Relaxed structures from a DFT study of CH2CC(O)CHCCC adsorbed on Ir(211)

They can include metastable forms and reference structures, such as a clean host or a free molecule. Learned potentials proposed many of the starting structures, and made any amorphous part.

A slab (C7H3Ir72O), relaxed in rev-vdW-DF2 with the first 36 atoms held:
83
Lattice="10.5678 0 0 -2.1136 10.3543 0 0 0 25" pbc="T T F"
Ir 9.511 0.863 6
Ir 7.397 2.589 6
Ir 5.284 4.314 6
Ir 3.17 6.04 6
Ir 1.057 7.766 6
Ir -1.057 9.492 6
Ir 3.523 0 6.788
Ir 1.409 1.726 6.788
Ir -0.705 3.451 6.788
Ir 7.75 5.177 6.788
Ir 5.636 6.903 6.788
Ir 3.523 8.629 6.788
Ir 5.988 0.863 7.575
Ir 3.875 2.589 7.575
Ir 1.761 4.314 7.575
Ir -0.352 6.04 7.575
Ir 8.102 7.766 7.575
Ir 5.988 9.492 7.575
Ir 0 0 8.363
Ir 8.454 1.726 8.363
Ir 6.341 3.451 8.363
Ir 4.227 5.177 8.363
Ir 2.114 6.903 8.363
Ir 0 8.629 8.363
Ir 2.466 0.863 9.151
Ir 0.352 2.589 9.151
Ir 8.806 4.314 9.151
Ir 6.693 6.04 9.151
Ir 4.579 7.766 9.151
Ir 2.466 9.492 9.151
Ir 7.045 0 9.938
Ir 4.932 1.726 9.938
Ir 2.818 3.451 9.938
Ir 0.705 5.177 9.938
Ir -1.409 6.903 9.938
Ir 7.045 8.629 9.938
Ir 9.501 0.848 10.72
Ir 7.379 2.571 10.712
Ir 5.268 4.3 10.698
Ir 3.148 6.031 10.706
Ir 1.042 7.75 10.708
Ir -1.065 9.478 10.711
Ir 1.393 1.699 11.461
Ir 9.845 3.432 11.461
Ir 7.715 5.168 11.482
Ir 5.612 6.886 11.478
Ir 3.516 8.604 11.497
Ir 1.4 10.332 11.462
Ir 3.888 2.576 12.249
Ir 8.101 7.763 12.24
Ir 5.994 0.863 12.311
Ir 1.759 4.307 12.263
Ir -0.352 6.056 12.257
Ir 5.988 9.493 12.269
Ir 0.017 0.002 13.148
Ir 8.455 1.713 13.12
Ir 6.399 3.439 13.066
Ir 4.215 5.163 13.069
Ir 2.094 6.903 13.107
Ir 0.007 8.645 13.158
Ir 2.451 0.841 13.778
Ir 0.305 2.574 13.771
Ir 8.816 4.317 13.787
Ir 2.439 9.473 13.778
Ir 6.754 6.08 13.94
Ir 4.523 7.755 13.895
Ir 0.647 5.111 14.505
Ir 9.164 6.863 14.504
Ir 6.994 0.013 14.607
Ir 4.938 1.737 14.593
Ir 2.715 3.409 14.562
Ir 7.086 8.665 14.562
C 4.877 4.842 14.985
C 4.587 3.514 15.302
C 5.272 6.152 15.352
C 4.537 7.172 16.028
C 5.975 9.321 16.129
H 8.867 1.011 16.317
H 3.578 6.84 16.448
C 8.024 0.343 16.507
C 5.106 8.322 16.828
H 7.368 0.621 17.338
O 4.79 8.45 17.999

A slab (C7H3Ir72O), relaxed in rev-vdW-DF2 with the first 36 atoms held:
83
Lattice="10.5678 0 0 -2.1136 10.3543 0 0 0 25" pbc="T T F"
Ir 9.511 0.863 6
Ir 7.397 2.589 6
Ir 5.284 4.314 6
Ir 3.17 6.04 6
Ir 1.057 7.766 6
Ir -1.057 9.492 6
Ir 3.523 0 6.788
Ir 1.409 1.726 6.788
Ir -0.705 3.451 6.788
Ir 7.75 5.177 6.788
Ir 5.636 6.903 6.788
Ir 3.523 8.629 6.788
Ir 5.988 0.863 7.575
Ir 3.875 2.589 7.575
Ir 1.761 4.314 7.575
Ir -0.352 6.04 7.575
Ir 8.102 7.766 7.575
Ir 5.988 9.492 7.575
Ir 0 0 8.363
Ir 8.454 1.726 8.363
Ir 6.341 3.451 8.363
Ir 4.227 5.177 8.363
Ir 2.114 6.903 8.363
Ir 0 8.629 8.363
Ir 2.466 0.863 9.151
Ir 0.352 2.589 9.151
Ir 8.806 4.314 9.151
Ir 6.693 6.04 9.151
Ir 4.579 7.766 9.151
Ir 2.466 9.492 9.151
Ir 7.045 0 9.938
Ir 4.932 1.726 9.938
Ir 2.818 3.451 9.938
Ir 0.705 5.177 9.938
Ir -1.409 6.903 9.938
Ir 7.045 8.629 9.938
Ir 9.504 0.856 10.702
Ir 7.376 2.571 10.714
Ir 5.268 4.295 10.719
Ir 3.157 6.024 10.731
Ir 1.039 7.747 10.718
Ir -1.069 9.47 10.713
Ir 7.729 5.157 11.448
Ir 1.392 10.332 11.447
Ir 1.388 1.698 11.468
Ir 9.844 3.431 11.461
Ir 5.615 6.879 11.458
Ir 3.5 8.603 11.457
Ir 6.005 0.856 12.276
Ir 3.873 2.599 12.276
Ir 1.755 4.309 12.25
Ir -0.341 6.041 12.279
Ir 8.107 7.778 12.254
Ir 6.009 9.51 12.255
Ir 8.454 1.734 13.121
Ir 6.317 3.469 13.129
Ir 0.011 8.61 13.125
Ir -2.112 10.346 13.141
Ir 4.234 5.191 13.234
Ir 2.128 6.918 13.255
Ir 2.442 0.798 13.769
Ir 0.307 2.543 13.768
Ir 8.75 4.28 13.766
Ir 6.73 6.023 13.774
Ir 4.623 7.833 13.777
Ir 2.425 9.52 13.778
Ir 4.865 1.66 14.506
Ir 9.094 6.841 14.506
Ir 7.005 0.02 14.582
Ir 2.783 3.307 14.572
Ir 0.566 5.122 14.578
Ir 7.024 8.572 14.596
C 3.216 6.075 14.94
C 2.348 5.033 15.36
C 4.058 7.063 15.536
H 8.971 1.02 16.13
C 5.972 9.356 16.163
C 8.109 0.41 16.413
C 4.392 7.367 16.811
C 5.273 8.473 17.19
H 7.53 0.79 17.262
H 3.964 6.808 17.649
O 5.483 8.745 18.371

A slab (C7H3Ir72O), relaxed in rev-vdW-DF2 with the first 36 atoms held:
83
Lattice="10.5678 0 0 -2.1136 10.3543 0 0 0 25" pbc="T T F"
Ir 9.511 0.863 6
Ir 7.397 2.589 6
Ir 5.284 4.314 6
Ir 3.17 6.04 6
Ir 1.057 7.766 6
Ir -1.057 9.492 6
Ir 3.523 0 6.788
Ir 1.409 1.726 6.788
Ir -0.705 3.451 6.788
Ir 7.75 5.177 6.788
Ir 5.636 6.903 6.788
Ir 3.523 8.629 6.788
Ir 5.988 0.863 7.575
Ir 3.875 2.589 7.575
Ir 1.761 4.314 7.575
Ir -0.352 6.04 7.575
Ir 8.102 7.766 7.575
Ir 5.988 9.492 7.575
Ir 0 0 8.363
Ir 8.454 1.726 8.363
Ir 6.341 3.451 8.363
Ir 4.227 5.177 8.363
Ir 2.114 6.903 8.363
Ir 0 8.629 8.363
Ir 2.466 0.863 9.151
Ir 0.352 2.589 9.151
Ir 8.806 4.314 9.151
Ir 6.693 6.04 9.151
Ir 4.579 7.766 9.151
Ir 2.466 9.492 9.151
Ir 7.045 0 9.938
Ir 4.932 1.726 9.938
Ir 2.818 3.451 9.938
Ir 0.705 5.177 9.938
Ir -1.409 6.903 9.938
Ir 7.045 8.629 9.938
Ir 9.489 0.852 10.704
Ir 7.386 2.573 10.712
Ir 5.277 4.302 10.72
Ir 3.157 6.021 10.707
Ir 1.048 7.743 10.698
Ir -1.078 9.483 10.7
Ir 1.394 1.708 11.48
Ir 9.848 3.431 11.465
Ir 7.74 5.155 11.462
Ir 5.614 6.882 11.473
Ir 3.478 8.606 11.505
Ir 1.384 10.333 11.471
Ir -0.345 6.023 12.242
Ir 8.095 7.766 12.249
Ir 5.974 0.876 12.272
Ir 3.875 2.597 12.269
Ir 1.778 4.309 12.253
Ir 5.979 9.511 12.258
Ir -0.007 8.632 13.041
Ir 8.461 1.742 13.149
Ir 6.358 3.48 13.119
Ir 4.228 5.174 13.122
Ir 8.429 10.344 13.083
Ir 2.173 6.919 13.237
Ir 2.411 0.844 13.847
Ir 0.319 2.549 13.769
Ir 8.804 4.316 13.799
Ir 6.705 6.044 13.794
Ir 4.61 7.77 13.803
Ir 2.486 9.536 13.946
Ir 7.003 8.585 14.505
Ir 4.925 10.299 14.51
Ir 4.99 1.749 14.56
Ir 2.738 3.37 14.607
Ir 0.713 5.047 14.56
Ir 9.123 6.932 14.553
C 0.96 6.935 14.875
C 0.251 8.117 15.128
C 0.881 9.436 15.29
C 2.345 0.215 15.907
C 3.736 2.398 16.123
H 5.417 3.801 16.318
H -0.761 10.352 16.329
C 5.064 2.782 16.485
C 3.114 1.205 16.779
H 5.57 2.226 17.283
O 3.194 1.004 17.976

A slab (C7H3Ir72O), relaxed in rev-vdW-DF2 with the first 36 atoms held:
83
Lattice="10.5678 0 0 -2.1136 10.3543 0 0 0 25" pbc="T T F"
Ir 9.511 0.863 6
Ir 7.397 2.589 6
Ir 5.284 4.314 6
Ir 3.17 6.04 6
Ir 1.057 7.766 6
Ir -1.057 9.492 6
Ir 3.523 0 6.788
Ir 1.409 1.726 6.788
Ir -0.705 3.451 6.788
Ir 7.75 5.177 6.788
Ir 5.636 6.903 6.788
Ir 3.523 8.629 6.788
Ir 5.988 0.863 7.575
Ir 3.875 2.589 7.575
Ir 1.761 4.314 7.575
Ir -0.352 6.04 7.575
Ir 8.102 7.766 7.575
Ir 5.988 9.492 7.575
Ir 0 0 8.363
Ir 8.454 1.726 8.363
Ir 6.341 3.451 8.363
Ir 4.227 5.177 8.363
Ir 2.114 6.903 8.363
Ir 0 8.629 8.363
Ir 2.466 0.863 9.151
Ir 0.352 2.589 9.151
Ir 8.806 4.314 9.151
Ir 6.693 6.04 9.151
Ir 4.579 7.766 9.151
Ir 2.466 9.492 9.151
Ir 7.045 0 9.938
Ir 4.932 1.726 9.938
Ir 2.818 3.451 9.938
Ir 0.705 5.177 9.938
Ir -1.409 6.903 9.938
Ir 7.045 8.629 9.938
Ir 9.498 0.848 10.706
Ir 7.391 2.575 10.713
Ir 5.28 4.298 10.718
Ir 3.163 6.016 10.71
Ir 1.048 7.74 10.69
Ir -1.07 9.471 10.704
Ir 1.406 1.699 11.489
Ir 9.853 3.43 11.468
Ir 7.737 5.148 11.463
Ir 5.625 6.879 11.467
Ir 3.492 8.612 11.479
Ir 1.397 10.345 11.46
Ir 5.983 0.899 12.25
Ir 3.863 2.597 12.291
Ir 1.758 4.319 12.287
Ir -0.347 6.028 12.251
Ir 8.097 7.759 12.257
Ir 5.993 9.509 12.251
Ir 0.006 8.584 13.034
Ir 10.533 0 13.105
Ir 4.24 5.171 13.119
Ir 2.163 6.868 13.068
Ir 8.463 1.742 13.155
Ir 6.355 3.459 13.159
Ir 0.331 2.545 13.769
Ir 8.827 4.321 13.798
Ir 6.689 6.034 13.791
Ir 4.591 7.765 13.787
Ir 2.435 0.8 13.903
Ir 2.518 9.483 13.883
Ir 4.931 1.704 14.521
Ir 9.111 6.904 14.541
Ir 6.986 8.574 14.504
Ir 4.899 10.297 14.5
Ir 2.783 3.371 14.586
Ir 0.692 5.197 14.643
C 0.693 9.385 14.85
C 0.207 8.079 15.188
C 1.028 6.976 15.647
C 1.908 4.564 16.16
H 1.187 2.535 16.61
C 2.041 3.218 16.614
C 1.948 6.972 16.663
C 2.588 5.695 16.927
H 2.221 7.86 17.237
H 2.788 3.035 17.395
O 3.52 5.488 17.698
